Relaxed surfaces of Sn3S6Te (C2)

Miller indices refer to the conventional cell with roughly a = 6.3 Å, b = 10.9 Å, c = 22.6 Å, beta = 90.0°. A slab's termination, or an adsorbate's site, needn't be the most stable one. Unless it was free, the lattice is the bulk crystal's, which may come from another functional.

A (102) slab (90 S, 45 Sn and 15 Te atoms), relaxed in r2SCAN+rVV10 with the first 32 atoms held:
150
Lattice="10.9912 0 0 0 25.745 0 0 0 26.4672" pbc="T T F"
Te 5.63 20.14 11.026
Te 0.134 19.117 12.674
S 1.821 12.471 12.928
S 5.486 12.482 12.919
S 9.148 12.472 12.918
S 3.654 5.716 13.013
S 7.317 5.716 13.012
S 10.981 5.716 13.013
Sn 3.653 14.268 13.141
Sn 7.317 14.267 13.149
Sn 10.979 14.262 13.14
S 1.827 24.702 13.107
S 5.487 24.686 13.097
S 9.136 24.702 13.105
Sn 1.822 7.507 13.234
Sn 5.485 7.507 13.234
Sn 9.15 7.507 13.234
Te 3.918 20.379 13.234
Sn 3.653 0.746 13.327
Sn 7.317 0.747 13.318
Sn 10.979 0.751 13.327
S 1.827 16.057 13.36
S 5.487 16.072 13.37
S 9.136 16.056 13.363
S 1.821 2.542 13.54
S 5.486 2.532 13.548
S 9.148 2.542 13.549
S 3.654 9.298 13.455
S 7.317 9.297 13.455
S 10.981 9.298 13.454
Te 0.134 21.641 13.793
Te 5.63 20.619 15.441
S 1.85 22.054 6.92
S 1.818 9.518 6.995
S 5.482 9.514 6.997
S 9.145 9.509 7.004
S 9.172 22.011 6.997
S 3.653 2.825 7.055
S 7.316 2.828 7.051
S 10.979 2.825 7.055
S 5.511 21.954 7.064
Sn 1.821 4.262 7.834
Sn 5.485 4.265 7.833
Sn 9.148 4.264 7.833
Sn 3.651 10.957 7.77
Sn 7.314 10.955 7.77
Sn 10.976 10.956 7.769
S 5.483 12.85 7.812
S 9.149 12.847 7.812
S 1.818 12.852 7.817
Te 3.837 18.056 7.775
Sn 0.017 23.425 7.837
Sn 3.673 23.396 7.845
S 3.652 6.153 7.901
S 7.317 6.154 7.901
S 10.981 6.153 7.901
Sn 7.33 23.394 7.855
S 1.827 25.299 7.999
S 5.489 25.267 7.987
S 9.15 25.283 7.994
Te 1.379 16.978 8.16
Te 10.747 19.192 8.349
Te 5.325 17.643 10.034
S 1.821 4.149 10.329
S 5.486 4.149 10.329
S 9.149 4.149 10.329
S 3.655 10.874 10.261
S 7.312 10.881 10.262
S 10.977 10.877 10.261
S -0.001 23.154 10.324
S 3.64 23.173 10.344
Sn 3.654 5.98 10.447
Sn 7.317 5.981 10.447
Sn 10.981 5.98 10.447
Sn 1.814 12.707 10.368
Sn 5.482 12.718 10.36
Sn 9.144 12.717 10.365
S 7.335 23.175 10.355
Sn 1.825 24.995 10.526
Sn 5.486 25 10.533
Sn 9.157 24.995 10.532
S 3.636 14.491 10.556
S 7.314 14.504 10.564
S 10.968 14.501 10.574
Te 9.308 18.883 10.643
S 1.822 7.761 10.666
S 5.485 7.762 10.666
S 9.149 7.761 10.666
S 3.659 1.034 10.776
S 7.317 1.031 10.761
S 10.984 1.026 10.778
S 3.659 13.979 15.692
S 7.317 13.982 15.706
S 10.984 13.988 15.69
S 1.822 7.253 15.801
S 5.485 7.252 15.802
S 9.149 7.252 15.801
Te 9.308 21.876 15.824
S 3.636 0.522 15.911
S 7.314 0.509 15.903
S 10.968 0.513 15.893
Sn 1.825 15.763 15.942
Sn 5.486 15.759 15.935
Sn 9.157 15.763 15.935
Sn 3.654 9.033 16.02
Sn 7.317 9.033 16.02
Sn 10.981 9.034 16.02
Sn 1.814 2.306 16.099
Sn 5.482 2.295 16.108
Sn 9.144 2.297 16.102
S 1.821 10.865 16.138
S 5.486 10.864 16.138
S 9.149 10.865 16.139
S -0.001 17.605 16.143
S 3.64 17.586 16.123
S 7.335 17.583 16.112
S 3.655 4.139 16.207
S 7.312 4.133 16.206
S 10.977 4.137 16.206
Te 5.325 23.115 16.433
Te 10.747 21.567 18.118
Te 1.379 23.78 18.307
S 1.827 15.46 18.469
S 5.489 15.492 18.48
S 9.15 15.476 18.473
S 3.652 8.86 18.567
S 7.317 8.859 18.566
S 10.981 8.86 18.567
Sn 5.485 10.749 18.634
Sn 9.148 10.749 18.634
Sn 1.821 10.751 18.634
Sn 0.017 17.334 18.63
Sn 3.673 17.363 18.622
Sn 7.33 17.364 18.612
S 1.818 2.162 18.65
S 5.483 2.164 18.656
S 9.149 2.167 18.655
Sn 3.651 4.057 18.697
Sn 7.314 4.059 18.697
Sn 10.976 4.057 18.698
Te 3.837 22.703 18.692
S 3.653 12.188 19.413
S 7.316 12.186 19.416
S 10.979 12.189 19.413
S 5.511 18.804 19.403
S 1.818 5.495 19.472
S 5.482 5.499 19.47
S 9.145 5.504 19.464
S 1.85 18.705 19.547
S 9.172 18.748 19.47

A (001) slab (18 S, 9 Sn and 3 Te atoms), relaxed in r2SCAN+rVV10 with the first 12 atoms held:
30
Lattice="6.296 0 0 3.148 5.4956 0 0 0 33.8679" pbc="T T F"
S 4.514 0.01 13.132
S 1.371 1.843 13.123
S 4.511 3.675 13.118
Sn 0.322 0.012 14.591
Sn 3.467 1.842 14.596
Sn 6.608 3.674 14.591
S 2.404 0.008 16.072
S 5.567 1.855 16.062
S 2.42 3.669 16.064
Te 7.86 5.362 19.081
Te 6.766 1.578 19.923
Te 5.673 5.362 20.765
S 4.511 0.01 7.129
S 1.363 1.842 7.13
S 4.511 3.673 7.13
Sn 0.314 0.01 8.598
Sn 3.462 1.841 8.598
Sn 6.61 3.674 8.598
S 2.414 0.01 10.067
S 5.562 1.841 10.067
S 2.413 3.674 10.066
S 4.835 0.03 23.785
S 1.674 1.876 23.795
S 4.82 3.69 23.794
Sn 0.622 0.033 25.266
Sn 3.773 1.864 25.262
Sn 6.928 3.695 25.266
S 2.726 0.031 26.725
S 5.869 1.865 26.734
S 2.728 3.696 26.739

A (023) slab (54 S, 27 Sn and 9 Te atoms), relaxed in r2SCAN+rVV10 with the first 33 atoms held:
90
Lattice="6.296 0 0 2.8344 27.9976 0 0 0 27.5632" pbc="T T F"
S 1.049 1.756 11.277
S 4.94 26.302 11.54
Sn 3.148 7.557 11.582
S 4.191 16.825 11.646
Te 4.085 22.691 11.71
S 5.244 13.37 11.88
Sn 3.146 0.565 12.144
S 4.197 9.823 12.198
S 5.248 6.37 12.447
Sn 6.291 15.632 12.499
Te 8.193 21.33 12.702
S 4.2 2.823 12.764
S 8.089 27.369 13.007
Sn 6.296 8.636 13.063
S 7.337 17.894 13.11
S 2.091 14.443 13.367
Sn 6.304 1.644 13.625
Te 6.139 23.019 13.59
S 7.344 10.902 13.678
S 2.099 7.449 13.927
Sn 3.15 16.707 13.982
S 1.057 3.909 14.241
S 2.091 0.445 14.495
Sn 3.148 9.715 14.543
S 4.205 18.982 14.588
S 5.247 15.517 14.85
Sn 3.153 2.719 15.108
S 4.196 11.98 15.159
S 5.248 8.527 15.408
Sn 6.288 17.787 15.464
S 4.197 4.992 15.719
S 5.253 1.541 15.981
Sn 6.296 10.793 16.023
S 1.806 12.076 6.646
Sn 6.443 4.33 6.982
S 7.223 13.846 7.173
Te 7.698 19.375 7.45
Sn 2.988 25.428 7.466
S 2.391 3.337 7.568
S 1.138 6.601 7.815
S 5.233 24.426 8.049
S 3.964 27.697 8.32
Sn 3.417 12.218 8.414
S 4.128 14.577 8.659
Sn 3.089 5.225 8.848
S 5.422 11.085 8.88
Te 5.643 18.579 9.141
Te 3.452 20.306 9.117
S 4.17 7.548 9.191
Sn 5.946 26.341 9.292
S 5.327 4.204 9.426
Sn 6.311 13.388 9.488
S 4.197 0.635 9.74
S 8.157 25.261 9.902
Sn 6.294 6.452 10.084
S 7.336 15.715 10.165
S 2.079 12.237 10.488
Sn 2.834 27.498 10.614
S 1.052 8.721 10.712
Sn 3.139 14.564 11.04
S 2.07 5.253 11.098
S 7.362 20.098 15.985
Te 7.511 25.272 16.049
S 2.09 16.623 16.324
Sn 6.308 3.792 16.564
S 7.352 13.123 16.562
S 2.104 9.652 16.884
Sn 3.14 18.883 16.966
S 1.066 6.124 17.103
S 2.117 2.647 17.441
Sn 3.122 11.966 17.548
Te 3.33 26.466 17.461
S 4.103 21.116 17.644
Te 5.428 24.696 17.826
S 5.257 17.767 17.857
Sn 3.132 4.978 18.1
S 4.011 14.269 18.164
Sn 6.341 20.076 18.226
S 5.309 10.785 18.397
Sn 6.018 13.145 18.639
S 4.022 7.29 18.706
S 5.319 3.802 18.943
Sn 6.027 6.162 19.177
S 1.997 18.689 19.242
S 7.046 21.941 19.551
S 2.217 11.513 19.873
Sn 3.006 20.932 20.098
S 2.229 4.551 20.427
S 7.631 13.281 20.406
S 1.346 6.322 20.939

A (100) slab (72 S, 36 Sn and 12 Te atoms), relaxed in r2SCAN+rVV10 with the first 40 atoms held:
120
Lattice="10.9912 0 0 0 22.6306 0 0 0 26.0445" pbc="T T F"
Te 9.413 11.228 11.448
Sn 3.653 16.557 11.371
Sn 7.317 16.562 11.364
Sn 10.979 16.562 11.374
Sn 3.654 22.543 11.448
Sn 7.317 22.543 11.448
Sn 10.981 22.543 11.448
Sn 3.653 5.899 11.526
Sn 7.317 5.894 11.533
Sn 10.979 5.894 11.523
S 1.821 18.02 12.435
S 5.486 18.007 12.438
S 9.148 18.015 12.443
S 1.822 1.366 12.517
S 5.485 1.367 12.517
S 9.15 1.367 12.517
S 1.827 7.352 12.593
S 5.487 7.361 12.609
S 9.136 7.351 12.594
Te 5.63 12.055 12.554
S 10.983 15.052 13.435
Te 0.134 10.357 13.491
S 3.64 15.062 13.45
S 7.323 15.06 13.452
S 3.654 21.046 13.527
S 7.317 21.046 13.527
S 10.981 21.046 13.528
S 3.652 4.398 13.601
S 7.316 4.393 13.609
S 10.981 4.406 13.607
Sn 1.822 16.519 14.512
Sn 5.484 16.518 14.521
Sn 9.149 16.513 14.518
Te 3.918 11.184 14.596
Sn 1.822 22.5 14.596
Sn 5.485 22.5 14.596
Sn 9.15 22.5 14.596
Sn 1.822 5.85 14.681
Sn 5.484 5.851 14.671
Sn 9.149 5.855 14.674
S 3.67 15.55 6.848
S 7.332 15.624 6.819
S 0.007 15.531 6.871
S 3.654 21.514 6.926
S 7.318 21.507 6.93
S 10.982 21.503 6.931
S 3.666 4.744 7.018
S 0.002 4.773 7.01
S 7.327 4.753 7.02
Sn 1.844 16.396 8.249
Sn 5.497 16.435 8.235
Sn 9.161 16.432 8.235
Sn 1.822 22.364 8.321
Sn 5.486 22.364 8.321
Sn 9.15 22.362 8.321
Sn 1.832 5.633 8.393
Sn 5.492 5.626 8.398
Sn 9.154 5.623 8.405
Te 1.612 10.332 8.565
Te 3.964 11.724 8.6
S 3.663 18.01 9.241
S 3.654 1.336 9.324
S 7.317 1.335 9.322
S 10.982 1.335 9.32
S 3.646 7.263 9.35
Te 10.827 12.253 9.346
S 0.005 17.997 9.254
S 7.332 18.021 9.267
S 7.312 7.258 9.367
S 10.956 7.26 9.374
S 5.506 15.044 10.316
S 9.147 15.052 10.33
Te 5.56 10.414 10.386
S 1.855 15.04 10.358
S 1.822 21.02 10.428
S 5.486 21.019 10.428
S 9.151 21.02 10.429
S 9.15 4.335 10.536
S 1.822 4.352 10.53
S 5.482 4.351 10.539
S 3.654 18.077 15.508
S 7.317 18.061 15.514
S 10.978 18.061 15.506
S 3.655 1.393 15.615
S 7.318 1.393 15.617
S 10.981 1.394 15.617
S 0.01 7.369 15.729
S 3.652 7.361 15.714
S 7.351 7.372 15.686
Te 0.064 11.999 15.659
Te 5.331 10.159 16.698
S 9.141 15.149 16.695
S 1.816 15.154 16.677
S 5.461 15.152 16.671
S 1.822 21.077 16.723
S 5.486 21.077 16.725
S 9.149 21.076 16.721
S 1.836 4.391 16.778
S 5.501 4.415 16.79
S 9.158 4.403 16.803
Te 9.459 10.689 17.444
Te 7.108 12.08 17.48
Sn 3.659 16.79 17.639
Sn 10.988 16.786 17.647
Sn 7.318 0.049 17.724
Sn 10.982 0.048 17.723
Sn 3.655 0.051 17.724
Sn 7.327 16.78 17.652
Sn 0.002 5.977 17.809
Sn 3.665 5.98 17.809
Sn 7.34 6.017 17.795
S 5.497 17.639 19.035
S 1.831 17.66 19.025
S 9.162 17.668 19.026
S 1.822 0.906 19.114
S 5.486 0.91 19.113
S 9.15 0.898 19.118
S 1.836 6.789 19.226
S 5.503 6.881 19.173
S 9.166 6.863 19.196
